Relaxed surfaces of Be2AgAlS4 (I-4)

Miller indices refer to the conventional cell with roughly a = 5.2 Å, c = 10.3 Å. A slab's termination, or an adsorbate's site, needn't be the most stable one. Unless it was free, the lattice is the bulk crystal's, which may come from another functional.

A (102) slab (6 Ag, 6 Al, 12 Be and 24 S atoms), relaxed in r2SCAN with the first 16 atoms held:
48
Lattice="5.239 0 0 0 14.6105 0 0 0 23.854" pbc="T T F"
S 1.208 0.048 10.88
S 1.523 3.517 10.851
Be 2.619 1.67 10.975
Be 2.619 5.322 10.975
Al 2.619 8.975 10.975
S 1.096 10.677 10.993
Ag 2.619 12.627 10.975
S 1.411 7.047 11.177
S 3.828 5.475 12.705
S 4.143 8.944 12.677
S 3.716 1.493 12.818
Ag 0 3.444 12.801
Be 0 7.096 12.801
Be 0 10.749 12.801
Al 0 14.401 12.801
S 4.031 12.474 13.003
S 1.808 7.29 6.881
S 1.072 3.991 7.172
S 1.177 14.351 7.336
Ag 2.304 1.938 7.542
S 1.248 10.683 7.462
Be 2.281 5.538 7.742
Be 2.358 8.963 7.747
Al 2.245 12.593 8.011
Ag 0.287 7.187 8.833
S 4.204 12.651 9.041
Al 0.015 3.577 9.09
S 3.87 9.136 9.109
Be 0.054 14.564 9.084
S 3.776 5.344 9.217
Be 5.206 10.767 9.156
S 4.04 1.635 9.288
S 1.259 10.815 14.497
Al 2.594 5.226 14.608
S 1.159 7.003 14.585
S 1.505 14.368 14.552
Be 2.689 1.559 14.733
Be 2.608 12.565 14.691
S 1.417 3.321 14.83
Ag 2.868 8.866 14.914
Be 4.901 3.419 15.886
Be 4.976 6.993 16.022
Al 4.817 10.582 15.969
Ag 4.89 14.25 16.214
S 3.845 1.831 16.398
S 3.995 5.253 16.379
S 3.524 12.237 16.543
S 4.35 8.663 16.95

A (110) slab (6 Ag, 6 Al, 12 Be and 24 S atoms), relaxed in r2SCAN:
48
Lattice="7.4091 0 0 0 10.1823 0 0 0 25.5136" pbc="T T F"
S 5.405 1.613 7.032
S 2.097 6.669 6.969
Be 5.534 3.124 8.213
Be 1.998 8.185 8.25
Be 4.95 0.515 8.544
Al 1.83 5.254 8.538
S 0.268 9.018 8.834
Ag 1.574 2.177 9.048
S 3.694 3.858 9.016
S 7.287 4.027 8.989
S 3.683 9.119 8.981
Ag 5.673 7.603 9.14
S 5.522 0.911 10.58
S 1.779 6.048 10.713
Al 0.066 9.919 10.842
Be 3.741 9.949 10.89
Al 3.704 4.866 11.034
Be 7.397 4.859 10.954
S 5.632 6.082 11.091
S 1.966 0.978 11.151
Ag 5.556 2.337 12.603
S 3.916 8.712 12.609
S 0.208 3.655 12.703
Be 5.571 7.409 12.741
Be 1.838 2.317 12.773
S 7.201 8.746 12.81
S 3.493 3.62 12.904
Ag 1.853 7.429 12.91
S 1.777 0.991 14.422
S 5.443 6.069 14.363
Al 3.705 9.957 14.48
Be 3.668 4.858 14.624
Be 0.012 9.95 14.56
Al 7.343 4.828 14.672
S 5.63 0.957 14.801
S 1.887 6.002 14.933
Ag 1.736 2.512 16.374
S 3.726 4.028 16.532
Ag 5.835 7.268 16.465
S 3.715 8.949 16.498
S 0.122 9.118 16.525
S 7.141 3.927 16.679
Al 5.579 0.163 16.976
Be 2.459 5.606 16.969
Be 5.411 3.093 17.264
Be 1.876 8.215 17.301
S 5.312 1.578 18.545
S 2.004 6.704 18.482

A (103) slab (8 Ag, 8 Al, 16 Be and 32 S atoms), relaxed in r2SCAN with the first 22 atoms held:
64
Lattice="9.723 0 0 2.8229 10.0906 0 0 0 25.7942" pbc="T T F"
S 3.318 2.93 10.999
S 4.729 7.975 10.999
Be 4.704 1.404 11.473
Be 6.116 6.449 11.473
S 6.621 2.122 12.007
S 8.033 7.168 12.007
Al 8.155 0.439 12.185
Al 9.566 5.484 12.185
S 0.446 1.457 12.534
S 1.857 6.502 12.534
Ag 3.293 4.519 12.897
Ag 4.704 9.564 12.897
S 4.198 0.291 13.199
S 5.61 5.336 13.199
Be 6.743 3.554 13.609
Be 8.155 8.599 13.609
S 8.807 4.115 13.848
S 10.218 9.16 13.848
Be 10.193 2.589 14.321
Be 11.605 7.634 14.321
S 2.387 3.307 14.856
S 3.798 8.352 14.856
S 4.578 3.133 7.474
S 5.819 8.024 7.492
Ag 2.46 2.104 7.608
S 7.529 1.456 7.855
S 8.948 6.476 7.884
Be 6.974 6.61 8.328
Be 5.586 1.544 8.353
Be 8.778 0.449 8.986
Be 10.289 5.552 9.001
S 2.562 6.082 9.04
S 1.078 0.923 9.132
Al 5.494 9.253 9.232
Al 4.067 4.376 9.287
S 4.704 0.207 9.743
Ag 7.54 3.088 9.718
Ag 8.924 8.136 9.703
S 6.145 5.236 9.771
S 9.79 4.104 10.396
S 11.173 9.142 10.409
Be 2.714 7.374 10.698
Be 1.288 2.368 10.758
Al 3.902 1.63 14.984
Al 5.277 6.639 15.036
S 5.963 2.549 15.375
S 7.376 7.575 15.351
Ag 7.269 0.433 16.013
S 9.629 1.448 16.031
Ag 8.674 5.483 15.996
S 11.024 6.492 16.018
Be 2.581 4.784 16.506
Be 3.937 9.668 16.544
S 3.254 0.229 16.727
Be 6.071 4.005 16.779
S 4.609 5.415 16.829
Be 7.613 8.944 16.807
Al 9.547 3.25 17.365
Al 11.083 8.254 17.435
S 7.678 4.242 17.978
S 9.175 9.236 18.006
Ag 2.741 2.029 18.177
S 1.638 4.112 18.309
S 3.196 8.971 18.29

A (101) slab (3 Ag, 3 Al, 6 Be and 12 S atoms), relaxed in r2SCAN with the first 8 atoms held:
24
Lattice="5.239 0 0 -2.6195 5.7255 0 0 0 27.737" pbc="T T F"
S -1.523 3.749 11.859
Al 0 2.13 12.385
S 4.031 0.367 13.191
Be 2.619 4.394 13.549
S 1.523 2.643 14.007
Be 2.619 0.932 14.714
S -1.411 5.09 15.14
Ag 0 3.195 15.878
S 1.348 0.613 7.266
Al -0.355 4.69 8.261
S 3.934 2.695 8.452
Be 0.073 1.103 8.767
S 1.612 4.988 9.313
Be 2.611 3.227 9.984
S 1.187 1.735 10.532
Ag 0.047 5.555 11.128
S 3.71 1.358 16.55
Al 2.602 5.471 16.984
S 1.455 3.669 17.868
Be 2.714 1.981 18.295
S 1.556 0.171 18.647
Be -0.293 3.997 18.861
S 3.738 2.791 19.933
Ag -0.052 0.975 20.162
